Relaxed structures: amorphous SiO2/HfO2 with an oxide layer of 50% Ho and 50% Mo

Each slab has the added oxide between SiO2 below and HfO2 above. Learned potentials melted, quenched and relaxed it. DFT then relaxed only its middle, for up to 12 steps.

A slab (Hf24Ho4Mo4O114Si24), relaxed in r2SCAN:
170
Lattice="10.5 0 0 0 10.5 0 0 0 30" pbc="T T F"
O 3.696 0.195 5.299
O 1.957 2.213 5.336
O 0.95 10.071 5.385
O 6.264 9.827 5.499
O 7.103 7.134 5.672
O 8.821 9.131 5.682
Si 2.177 0.62 5.759
O 6.562 4.452 5.766
O 9.173 5.46 5.762
O 1.336 4.87 5.853
O 0.394 7.495 6.013
O 3.919 3.954 6.111
Si 7.304 8.705 6.127
Si 5.102 0.3 6.155
Si 2.313 3.588 6.202
Si 7.601 5.665 6.209
Si 10.387 9.056 6.169
O 5.554 1.892 6.275
Si 0.138 5.901 6.363
Si 5.445 3.518 6.569
O 2.238 0.575 7.367
O 4.855 10.169 7.639
O 6.982 8.707 7.74
O 10.259 9.547 7.712
O 2.057 3.175 7.75
O 7.612 5.646 7.831
O 0.058 5.784 7.978
O 5.776 3.847 8.159
Si 1.889 1.726 8.435
O 4.657 7.613 8.544
Si 5.565 8.991 8.505
O 0.335 1.472 8.831
Si 6.919 4.729 8.963
O 2.126 7.204 8.979
Si 10.296 10.442 9.041
Si 0.899 6.17 9.292
O 8.699 0.225 9.493
O 2.873 1.288 9.643
O 8.151 3.848 9.633
Si 3.567 7.316 9.748
O 1.482 4.777 9.868
O 6.126 9.584 9.882
O 6.336 5.612 10.197
O 0.396 9.48 10.182
Si 7.66 9.803 10.339
O 3.785 3.455 10.471
O 0.01 6.85 10.466
O 8.433 8.396 10.504
O 3.67 5.95 10.6
Si 2.775 4.645 10.831
Si 3.667 1.913 10.902
Si 9.995 8.304 10.909
O 3.758 8.411 10.925
Si 8.457 3.697 11.232
O 5.117 1.345 11.272
O 10.033 3.259 11.619
O 7.517 2.486 11.698
O 7.323 10.445 11.831
Si 6.548 5.745 11.874
O 8.062 5.041 12.019
Si 6.489 1.374 12.171
O 2.613 1.798 12.158
O 2.159 4.311 12.311
O 2.092 9.461 12.449
O 6.561 7.236 12.478
Si 3.374 8.452 12.53
O 10.066 8.698 12.473
Mo 0.952 2.551 12.603
O 5.449 4.813 12.614
O 0.275 0.815 12.75
Si 0.664 9.726 13.114
O 3.044 7.094 13.333
O 4.412 9.195 13.545
Ho 6.528 9.115 13.587
O 6.226 1.269 13.72
Ho 3.798 4.971 13.901
O 0.92 2.978 14.217
O 8.423 3.068 14.726
O 0.729 9.41 14.662
O 3.927 2.934 15.041
Ho 6.173 2.681 15.417
O 5.537 5.042 15.469
Ho 3.06 8.506 15.577
O 6.807 9.649 15.566
O 3.239 6.042 15.838
O 10.13 1.297 15.931
Mo 9.445 2.99 16.154
O 10.359 4.569 16.173
O 2.276 0.155 16.427
O 5.22 1.043 16.61
Hf 0.327 9.967 16.595
Hf 3.266 1.909 16.663
O 1.316 7.788 16.742
O 9.053 8.852 16.804
Si 5.894 10.009 16.845
O 4.664 8.942 16.854
Hf 1.466 5.788 17.018
O 7.871 3.052 17.131
Mo 4.705 5.312 17.063
O 2.086 3.477 17.252
O 4.801 3.534 17.534
O 5.925 6.029 17.986
O 10.082 2.584 18.148
O 6.878 10.166 18.186
O 3.294 5.952 18.26
O 10.259 10.273 18.512
Mo 8.654 8.706 18.557
O 3.215 1.605 18.825
O 0.819 5.274 18.766
O 7.245 7.715 18.897
O 9.877 7.53 19.01
Hf 1.27 3.201 19.189
O 6.576 2.162 19.289
Hf 8.488 3.046 19.305
O 8.054 4.947 19.5
Hf 4.722 3.007 19.577
O 2.895 3.96 20.14
Hf 6.648 0.339 20.224
O 8.454 9.694 20.249
O 4.925 9.833 20.16
O 5.281 4.723 20.279
Hf 6.69 6.234 20.291
O 10.188 3.846 20.37
Hf 10.113 5.85 20.402
Hf 3.295 5.909 20.423
Hf 10.405 0.121 20.517
Hf 3.213 0.227 20.458
O 1.585 9.598 20.528
O 1.294 1.667 20.721
O 8.58 1.658 20.823
O 1.474 6.664 20.921
O 4.873 7.088 20.903
O 4.81 1.67 21.019
O 8.458 6.897 21.048
O 3.191 0.473 22.569
O 6.696 0.474 22.57
O 10.195 0.473 22.57
O 3.199 5.724 22.57
O 6.701 5.723 22.566
O 10.196 5.722 22.568
O 3.2 3.001 22.77
O 6.702 3.002 22.767
O 10.199 3.001 22.768
O 3.199 8.252 22.764
O 6.697 8.251 22.761
O 10.199 8.251 22.764
Hf 4.948 7.14 23.049
Hf 8.448 7.139 23.049
Hf 1.448 1.889 23.055
Hf 4.951 1.891 23.054
Hf 8.449 1.889 23.056
Hf 1.449 7.14 23.051
Hf 3.2 4.475 24.156
Hf 6.702 4.479 24.154
Hf 10.199 4.475 24.156
Hf 3.197 9.727 24.154
Hf 6.697 9.724 24.153
Hf 10.197 9.726 24.154
O 1.446 0.521 24.528
O 4.946 0.522 24.526
O 8.447 0.522 24.53
O 1.45 5.771 24.524
O 4.951 5.772 24.523
O 8.449 5.774 24.527
O 1.448 3.329 24.583
O 4.952 3.331 24.58
O 8.45 3.332 24.58
O 1.448 8.58 24.576
O 4.948 8.58 24.577
O 8.446 8.581 24.573

A slab (Hf24Ho4Mo4O114Si24), relaxed in r2SCAN:
170
Lattice="10.5 0 0 0 10.5 0 0 0 30" pbc="T T F"
O 8.274 3.358 5.192
O 6.327 1.685 5.274
O 5.627 4.313 5.508
O 10.084 5.055 5.602
O 4.597 10.316 5.634
O 1.891 0.118 5.733
Si 6.782 3.162 5.764
O 0.167 2.249 5.907
Si 9.652 3.538 6.048
O 9.786 10.264 6.034
O 1.067 7.062 6.054
O 9.02 7.674 6.074
O 7.184 9.766 6.136
Si 5.993 0.391 6.202
O 3.303 5.57 6.349
O 3.271 8.268 6.274
Si 0.534 0.724 6.436
Si 10.114 6.482 6.412
Si 3.222 9.884 6.354
Si 8.67 9.215 6.564
Si 4.653 4.762 6.774
Si 2.508 6.942 6.766
O 6.888 3.154 7.393
O 4.352 3.371 7.61
O 9.363 3.619 7.632
O 5.704 0.952 7.726
O 5.41 5.811 7.739
O 3.261 10.345 7.906
O 9.987 6.098 8.004
O 0.81 0.624 8.066
Si 5.638 2.513 8.199
O 8.748 9.251 8.186
O 2.224 7.022 8.358
Si 9.175 4.836 8.67
O 6.569 7.898 8.684
O 7.698 5.417 8.934
Si 6.348 6.304 8.939
Si 2.168 0.381 8.956
Si 7.682 8.876 9.327
O 2.812 1.705 9.617
O 5.849 2.739 9.784
Si 2.077 6.829 9.924
O 9.811 4.545 10.142
O 1.698 10.005 10.226
O 6.934 10.096 10.158
O 1.845 5.284 10.287
O 5.671 6.133 10.386
O 3.452 7.495 10.5
O 0.809 7.64 10.519
O 8.114 8.14 10.748
Si 2.539 2.324 11.085
Si 0.631 4.536 11.105
O 1.085 2.962 11.163
Si 5.31 2.871 11.294
O 3.759 3.394 11.318
Si 4.784 7.127 11.298
Si 1.07 9.009 11.344
Si 7.066 9.177 11.536
O 5.653 8.4 11.838
O 5.307 1.409 12.025
O 10.22 9.54 12.05
O 6.092 3.971 12.222
O 2.715 1.255 12.302
O 2.104 8.681 12.528
O 0.62 5.044 12.627
O 4.325 6.201 12.563
O 7.748 9.905 12.796
Si 4.118 1.097 13.118
Si 9.294 9.779 13.356
Mo 5.441 5.084 13.62
O 4.132 10.18 13.901
O 9.825 0.682 13.998
O 6.448 6.342 14.123
Hf 2.707 8.7 14.35
O 4.331 2.071 14.391
Ho 1.875 4.793 14.352
O 9.21 8.621 14.483
O 9.351 3.032 14.706
O 4.1 4.737 14.68
O 1.355 2.606 14.794
O 6.658 3.886 14.897
Si 10.468 1.796 14.961
O 2.415 6.863 15.116
O 1.273 9.524 15.245
O 8.846 5.704 15.593
Mo 8.219 4.057 15.658
Hf 4.463 0.78 15.936
O 4.158 9.045 16.048
Hf 8.957 7.856 16.272
O 6.803 7.901 16.356
O 6.251 0.259 16.492
O 10.434 1.354 16.544
O 1.679 4.736 16.627
O 2.599 0.53 16.763
O 0.348 7.593 16.891
Ho 1.993 2.567 17.108
O 4.268 2.374 17.237
O 8.146 3.208 17.192
Hf 2.059 6.612 17.173
Mo 5.273 8.196 17.159
Hf 0.983 9.829 17.229
O 4.334 6.716 17.368
O 9.229 9.56 17.354
Ho 7.966 0.915 17.561
O 8.225 6.519 17.893
O 2.406 8.586 18.239
O 5.578 8.906 18.762
O 5.681 4.266 18.991
O 1.107 0.334 19.062
O 6.249 1.121 19.19
Hf 4.774 2.512 19.168
O 2.531 2.812 19.24
O 1.703 6.308 19.196
O 8.918 1.164 19.507
Mo 8.73 6.3 19.538
O 9.562 4.69 19.582
O 9.598 7.781 19.823
Hf 2.52 7.99 20.137
Ho 2.332 4.697 20.439
O 4.017 0.964 20.457
O 3.914 6.359 20.513
O 7.262 6.405 20.539
Hf 9.618 9.993 20.531
Hf 5.687 10.14 20.493
Hf 1.978 1.31 20.588
Hf 9.335 2.801 20.603
Hf 5.545 5.271 20.642
O 7.626 9.478 20.921
O 4.241 3.679 21.049
O 0.895 8.875 21.023
O 4.113 8.912 21.021
O 0.75 3.396 21.092
O 7.587 3.438 21.117
O 0.139 1.071 21.278
O 2.353 4.95 22.691
O 5.855 4.954 22.692
O 9.346 4.954 22.693
O 2.353 10.199 22.686
O 5.854 10.202 22.687
O 9.345 10.203 22.687
O 2.357 2.423 22.881
O 5.858 2.426 22.887
O 9.356 2.427 22.885
O 2.356 7.673 22.883
O 5.856 7.675 22.887
O 9.355 7.676 22.885
Hf 0.607 3.539 23.173
Hf 4.107 3.539 23.173
Hf 7.606 3.543 23.176
Hf 0.607 8.787 23.169
Hf 4.108 8.788 23.17
Hf 7.605 8.793 23.173
Hf 2.357 0.951 24.269
Hf 5.857 0.953 24.273
Hf 9.355 0.954 24.271
Hf 2.356 6.202 24.273
Hf 5.857 6.203 24.277
Hf 9.355 6.204 24.276
O 0.605 4.908 24.644
O 4.106 4.908 24.646
O 0.604 10.158 24.639
O 4.105 10.157 24.641
O 7.604 10.159 24.649
O 0.608 2.099 24.698
O 4.106 2.098 24.699
O 7.607 2.1 24.699
O 7.604 4.91 24.654
O 0.607 7.35 24.699
O 4.106 7.35 24.7
O 7.607 7.352 24.701

A slab (Hf24Ho4Mo4O114Si24), relaxed in r2SCAN:
170
Lattice="10.5 0 0 0 10.5 0 0 0 30" pbc="T T F"
O 10.432 10.447 5.018
O 2.629 0.649 5.119
O 0.204 5.222 5.116
O 7.85 9.579 5.141
O 2.8 4.302 5.236
O 0.784 2.546 5.296
O 5.471 4.987 5.348
O 8.093 5.905 5.307
O 6.049 7.687 5.5
O 9.876 7.841 5.47
O 5.212 10.276 5.515
Si 1.084 0.961 5.6
Si 1.238 4.073 5.697
Si 9.383 9.387 5.711
O 4.524 2.376 5.831
Si 6.55 6.152 5.814
Si 9.622 6.257 5.816
Si 4.257 4.004 5.931
Si 6.425 9.243 5.899
Si 4.026 0.804 5.987
O 1.032 0.646 7.187
O 1.184 4.244 7.309
O 9.28 9.691 7.316
O 6.723 6.075 7.409
O 9.85 6.064 7.435
O 3.598 0.367 7.521
O 4.113 4.438 7.488
O 6.734 9.429 7.501
Si 2.177 0.593 8.309
Si 0.467 5.274 8.329
Si 8.024 10.09 8.265
O 7.815 1.216 8.355
O 5.628 2.714 8.635
Si 6.14 6.515 8.828
Si 4.72 3.997 8.915
O 2.099 2.059 8.988
O 1.504 6.324 8.99
O 4.949 7.633 9.076
Si 6.881 2.02 9.465
O 10.322 4.426 9.548
O 5.556 5.2 9.542
O 2.124 10.08 9.573
O 7.415 6.936 9.701
O 8.506 9.519 9.724
O 3.628 3.791 10.107
O 7.698 3.257 10.158
Si 2.578 2.624 10.407
Si 1.395 6.892 10.513
O 0.182 7.982 10.52
O 6.293 1.056 10.587
Si 4.439 7.912 10.61
O 2.927 7.338 10.881
Si 9.329 8.833 10.943
O 4.282 9.491 10.996
Si 2.884 10.318 11.005
Si 0.226 4.275 11.121
O 3.394 1.406 11.168
O 1.356 3.116 11.31
Si 7.175 6.867 11.311
O 0.948 5.685 11.518
O 5.615 7.343 11.594
Si 7.835 3.825 11.69
O 7.359 5.378 11.84
O 8.3 7.906 11.817
O 9.449 3.873 11.994
O 9.923 9.908 12.012
O 1.99 10.068 12.266
Ho 5.481 1.486 12.491
O 6.94 2.936 12.671
O 1.569 7.796 13.384
Mo 0.583 9.274 13.415
O 9.669 8.512 14.179
O 6.093 0.319 14.342
O 4.243 2.24 14.347
O 4.692 8.156 14.527
O 2.828 4.561 14.629
O 8.337 5.739 14.613
Ho 2.903 6.647 14.665
O 9.389 1.574 14.752
O 1.041 10.271 14.812
O 6.13 4.123 15.125
Si 3.09 3.07 15.152
O 1.681 2.227 15.287
Mo 5.675 9.375 15.341
Mo 0.115 1.332 15.869
Mo 7.406 5.145 15.893
O 7.23 8.835 15.899
Ho 5.791 2.182 16.067
O 1.206 7.357 16.088
Ho 9.516 7.979 16.277
O 6.202 6.429 16.361
O 4.685 10.184 16.614
O 3.79 3.054 16.684
O 3.504 6.653 16.825
O 7.67 3.424 16.884
O 9.935 10.375 16.972
O 10.288 2.569 17.098
O 8.828 6.099 17.112
Si 2.06 7.125 17.438
Hf 5.148 6.413 18.072
O 2.374 8.49 18.345
O 5.113 1.489 18.397
O 1.493 5.947 18.38
O 5.098 8.377 18.423
O 2.476 1.095 18.544
O 7.697 1.119 18.457
Hf 8.774 2.999 18.538
O 10.215 8.117 18.506
O 7.811 8.445 18.731
Hf 3.947 10.034 18.67
Hf 3.669 2.848 18.759
O 4.375 4.709 18.836
O 6.955 5.473 18.76
Hf 9.088 10.1 18.912
Hf 8.899 6.52 19.139
O 9.791 4.565 19.36
O 9.993 1.621 19.467
Hf 6.415 1.372 20.111
O 7.395 3.186 20.078
Hf 1.187 8.219 20.095
Hf 1.254 1.121 20.166
O 2.106 3.14 20.217
Hf 1.129 5.09 20.168
O 5.29 6.654 20.232
Hf 6.373 8.353 20.16
O 5.231 10.152 20.203
O 0.057 9.907 20.33
Hf 5.938 4.673 20.379
O 4.854 2.862 20.551
O 10.418 6.677 20.629
O 2.586 9.971 20.558
O 7.802 10.282 20.632
O 2.459 6.625 20.661
O 7.856 6.876 20.857
O 6.532 8.553 22.166
O 1.406 1.347 22.258
O 1.454 4.769 22.252
O 6.612 4.971 22.267
O 1.393 8.365 22.323
O 6.725 1.412 22.417
O 3.99 4.916 22.419
O 3.913 8.378 22.36
O 3.93 1.26 22.505
Hf 3.09 3.123 22.647
O 9.185 4.616 22.709
Hf 2.883 6.578 22.665
Hf 2.801 10.074 22.73
Hf 7.917 10.072 22.653
Hf 8.126 6.443 22.836
O 9.161 8.468 22.88
O 9.236 0.984 23.305
Hf 8.037 2.921 23.795
Hf 5.4 8.351 23.774
Hf 0.264 4.802 23.893
Hf 5.519 5.051 23.928
Hf 0.322 8.143 23.931
Hf 5.452 1.164 24.027
Hf 0.497 1.464 24.026
O 4.676 3.128 24.097
O 1.76 3.127 24.172
O 1.57 6.554 24.235
O 6.748 6.88 24.21
O 6.695 9.887 24.223
O 4.256 6.668 24.264
O 4.145 10.011 24.336
O 9.63 6.494 24.354
O 1.168 10.039 24.379
O 9.847 3.074 24.735
O 7.208 4.407 24.714
O 6.978 1.855 25.035

A slab (Hf24Ho4Mo4O114Si24), relaxed in r2SCAN:
170
Lattice="10.5 0 0 0 10.5 0 0 0 30" pbc="T T F"
O 8.019 7.15 5.21
O 6.321 9.27 5.315
O 5.318 6.712 5.461
O 4.869 4.063 5.602
O 8.17 0.663 5.665
O 5.598 1.404 5.837
Si 6.573 7.713 5.788
O 0.346 6.641 5.857
O 3.066 2.214 6.015
Si 6.651 0.181 6.102
O 2.818 5.676 6.108
Si 4.449 5.534 6.202
Si 9.285 6.987 6.248
O 0.367 1.914 6.253
Si 4.62 2.615 6.335
O 8.524 3.012 6.434
Si 9.27 1.555 6.53
O 1.88 10.378 6.58
Si 1.857 1.486 6.812
Si 1.638 6.504 6.859
O 9.398 8.479 6.901
O 8.886 5.684 7.131
O 2.342 7.92 7.179
O 6.735 7.722 7.407
Si 8.494 4.187 7.547
O 6.513 10.289 7.7
O 4.791 5.529 7.798
Si 1.972 9.331 7.814
O 9.37 0.597 7.853
O 4.869 2.918 7.936
O 7.057 4.287 8.247
Si 9.541 9.507 8.157
O 1.124 5.967 8.325
O 2.27 1.735 8.4
Si 6.81 8.898 8.517
O 9.59 3.572 8.575
Si 5.484 4.293 8.592
O 0.569 9.319 8.65
O 3.149 9.835 8.805
O 8.321 9.039 9.142
Si 2.978 0.79 9.516
O 5.672 8.617 9.604
O 4.488 1.249 9.837
Si 1.448 5.922 9.907
O 2.79 4.993 10.098
Si 9.929 3.832 10.183
O 5.159 3.946 10.226
O 0.622 2.788 10.51
O 0.104 5.293 10.493
O 1.812 7.306 10.64
O 2.128 0.801 10.878
Si 5.349 2.065 10.884
O 4.943 6.425 10.895
O 6.841 1.7 11.031
Si 4.106 5.075 11.008
Si 5.206 8.041 11.03
O 8.723 3.671 11.186
O 3.827 8.683 11.566
Si 1.103 1.789 11.671
Si 2.318 8.139 11.954
O 6.469 8.3 11.973
O 4.551 2.168 12.254
O 10.313 1.154 12.418
O 1.291 9.258 12.374
O 3.82 4.583 12.493
Ho 8.254 2.217 12.592
O 2.009 2.587 12.81
Si 3.534 3.082 13.113
O 2.479 7.147 13.262
Si 7.235 8.333 13.388
O 8.439 9.354 13.436
O 7.091 3.992 13.679
O 7.76 6.775 13.672
Ho 10.463 9.827 13.846
O 6.778 1.376 14.234
O 9.613 2.814 14.442
O 6.082 8.524 14.505
O 3.909 3.078 14.65
Mo 7.15 5.387 14.707
Si 2.22 7.685 14.798
O 3.223 9.008 15.045
O 0.751 8.203 15.119
O 1.1 0.946 15.273
O 5.518 5.807 15.486
Mo 0.389 2.64 15.589
O 1.413 4.064 15.568
O 3.062 6.629 15.778
Mo 6.57 0.946 15.903
O 8.279 5.084 15.925
Hf 4.848 7.93 15.857
Ho 3.563 4.391 16.25
O 5.05 10.468 16.233
O 7.945 0.06 16.342
Ho 2.897 0.269 16.425
O 6.45 2.428 16.996
O 2.929 2.345 17.145
O 10.069 2.541 17.144
O 6.117 7.967 17.328
O 3.365 8.732 17.701
O 4.248 4.301 18.552
O 8.284 3.805 18.929
O 1.447 6.669 18.907
O 1.236 1.304 18.987
O 8.239 1.309 19.019
Hf 6.641 2.569 19.028
O 1.207 3.886 18.954
O 8.378 6.539 19.016
O 8.374 9.039 18.985
O 1.157 9.063 19.039
O 4.753 1.508 19.056
Hf 2.924 2.691 19.113
Hf 6.734 7.792 19.116
Hf 10.008 2.676 19.223
O 4.522 7.017 19.162
Mo 2.856 7.893 19.194
Hf 9.995 7.921 19.422
O 6.262 9.413 20.269
O 6.299 4.093 20.403
Hf 4.62 5.278 20.38
O 3.185 9.293 20.395
Hf 1.191 0.039 20.495
Hf 1.255 5.195 20.512
Hf 8.178 5.15 20.457
Hf 8.212 10.471 20.468
Hf 4.771 0.23 20.561
O 3 4.091 20.784
O 9.974 4.109 20.755
O 2.941 1.315 20.939
O 6.517 1.375 20.95
O 9.994 1.353 20.91
O 6.48 6.577 20.875
O 2.869 6.67 20.948
O 9.963 9.344 20.854
O 10.086 6.632 20.95
O 1.218 0.218 22.608
O 4.728 0.219 22.609
O 8.223 0.22 22.608
O 1.223 5.467 22.613
O 4.718 5.468 22.615
O 8.228 5.471 22.615
O 1.227 2.746 22.796
O 4.721 2.747 22.801
O 8.224 2.746 22.801
O 1.224 7.992 22.805
O 4.723 7.994 22.803
O 8.221 7.995 22.804
Hf 2.973 1.629 23.087
Hf 6.473 1.629 23.089
Hf 9.975 1.627 23.088
Hf 2.973 6.875 23.098
Hf 6.472 6.879 23.095
Hf 9.972 6.876 23.098
Hf 1.226 4.211 24.194
Hf 4.722 4.211 24.196
Hf 8.226 4.212 24.194
Hf 1.223 9.462 24.192
Hf 4.724 9.463 24.192
Hf 8.223 9.466 24.193
O 2.971 0.252 24.555
O 6.475 0.258 24.564
O 9.972 0.256 24.563
O 2.973 3.059 24.621
O 6.473 3.065 24.617
O 9.977 3.062 24.614
O 2.969 5.502 24.571
O 6.473 5.505 24.566
O 9.977 5.504 24.572
O 2.975 8.312 24.624
O 6.471 8.315 24.621
O 9.971 8.314 24.621

A slab (Hf24Ho4Mo4O114Si24), relaxed in r2SCAN:
170
Lattice="10.5 0 0 0 10.5 0 0 0 30" pbc="T T F"
O 5.676 0.878 5.156
O 5.989 3.707 5.288
O 4.788 8.552 5.372
O 7.83 5.786 5.564
O 5.156 6.067 5.919
Si 5.959 2.256 6.038
O -0.001 6.681 6.011
Si 5.198 10.013 5.975
Si 6.423 5.077 6.064
O 2.629 6.923 6.051
Si 4.192 7.309 6.278
O 2.158 2.069 6.433
O 1.403 4.589 6.428
Si 8.938 6.659 6.419
O 8.448 8.192 6.412
O 8.978 0.225 6.647
O 3.774 10.405 6.644
O 7.445 2.252 6.662
Si 1.363 6.176 6.751
O 10.113 2.678 6.954
O 6.44 9.789 6.996
O 4.737 2.256 7.139
Si 1.163 3.161 7.114
Si 3.377 1.341 7.228
Si 8.029 9.513 7.204
Si 8.837 1.728 7.259
O 6.666 4.734 7.659
O 8.926 6.031 7.929
O 4.245 7.67 7.876
O 1.363 6.406 8.379
O 6.693 7.176 8.5
Si 7.486 5.762 8.613
O 2.813 1.052 8.726
O 1.645 3.34 8.67
O 8.263 9.516 8.815
O 8.643 1.626 8.867
Si 5.213 7.354 9.116
Si 2.066 2.102 9.716
Si 1.127 7.282 9.721
O 0.863 8.896 9.655
Si 8.329 0.315 9.801
O 4.742 6.047 10.01
O 7.617 5.31 10.136
O 5.258 8.559 10.196
O 1.114 1.021 10.48
O 10.432 6.552 10.52
O 2.483 7.127 10.585
O 7.033 0.673 10.679
Si 0.522 10.041 10.794
O 2.813 2.912 10.898
O 9.45 10.351 10.857
Si 3.71 6.352 11.229
Si 7.49 5.753 11.693
O 0.79 4.341 11.825
O 6.937 7.3 11.835
Si 5.662 8.325 11.762
Si 0.014 5.768 11.948
Si 2.288 3.774 12.181
O 3.265 5.161 12.228
Si 6.671 0.661 12.271
O 4.388 7.395 12.346
O 0.928 9.411 12.258
O 6.412 4.744 12.363
O 8.953 5.574 12.365
O 5.767 9.771 12.43
O 5.861 2.061 12.587
O 0.899 6.691 12.944
O 7.898 0.525 13.271
Si 6.252 3.452 13.348
O 2.443 3.067 13.569
O 9.102 8.011 13.745
Mo 0.267 8.516 13.814
O 7.81 3.253 13.924
Ho 3.022 6.752 14.291
O 3.215 9.181 14.543
O 5.314 3.82 14.599
Ho 8.018 9.684 14.905
O 10.376 9.929 14.87
O 6.219 8.666 14.981
O 1.213 7.726 15.077
Mo 8.157 2.442 15.545
Ho 3.096 2.916 15.598
O 2.381 5.214 15.628
O 4.779 6.646 15.721
O 4.329 0.905 15.828
O 1.825 0.932 15.912
O 7.078 1.14 15.876
O 9.74 1.745 15.861
O 10.082 5.419 15.987
Mo 3.143 10.152 15.992
Si 5.544 7.996 16.233
Ho 5.976 4.925 16.505
O 7.83 3.713 16.695
Mo 0.99 5.273 16.902
Hf 0.053 0.073 16.997
O 4.402 8.929 17.009
O 8.775 9.537 17.012
O 1.47 3.416 17.076
O 4.617 3.499 17.13
O 1.678 9.352 17.163
O 6.517 7.673 17.51
O 1.277 6.823 17.768
O 0.158 1.397 18.523
O 0.051 4.662 18.687
O 6.229 4.824 18.711
Hf 8.172 8.669 18.844
O 6.643 10.093 18.857
O 3.095 2.106 18.981
O 2.935 4.632 18.99
O 10.24 9.372 18.986
O 3.243 9.943 18.993
Hf 1.317 3.057 19.15
Hf 4.635 3.511 19.107
Hf 1.695 8.513 19.112
Hf 5.011 8.803 19.116
O 8.675 6.808 19.506
O 3.53 7.435 19.496
O 6.345 7.648 20.084
O 8.521 1.667 20.348
O 5.216 1.935 20.309
Hf 10.168 0.499 20.395
Hf 10.087 5.652 20.364
Hf 6.802 5.759 20.358
O 1.146 6.989 20.432
Hf 3.179 0.729 20.484
Hf 6.828 0.728 20.522
Hf 2.892 5.85 20.522
O 1.307 1.74 20.757
O 8.394 9.631 20.814
O 1.326 4.431 20.94
O 4.845 4.819 20.867
O 1.519 9.714 20.876
O 4.906 9.859 20.924
O 8.404 4.637 20.959
O 3.153 0.433 22.57
O 6.653 0.436 22.57
O 10.146 0.438 22.571
O 3.154 5.683 22.569
O 6.652 5.686 22.569
O 10.145 5.687 22.57
O 3.158 3.157 22.761
O 6.658 3.159 22.767
O 10.157 3.161 22.767
O 3.158 8.407 22.762
O 6.659 8.41 22.767
O 10.156 8.412 22.767
Hf 1.407 4.273 23.053
Hf 4.907 4.274 23.053
Hf 8.406 4.277 23.056
Hf 1.408 9.523 23.054
Hf 4.909 9.524 23.055
Hf 8.406 9.527 23.058
Hf 3.158 1.688 24.153
Hf 6.657 1.689 24.156
Hf 10.156 1.691 24.156
Hf 3.158 6.937 24.152
Hf 6.658 6.937 24.155
Hf 10.156 6.94 24.155
O 1.404 0.394 24.523
O 4.908 0.394 24.526
O 8.403 0.398 24.53
O 1.404 5.644 24.521
O 4.907 5.643 24.525
O 8.402 5.647 24.528
O 1.41 2.835 24.58
O 4.905 2.836 24.58
O 8.409 2.839 24.582
O 1.41 8.085 24.579
O 4.907 8.085 24.581
O 8.409 8.088 24.582
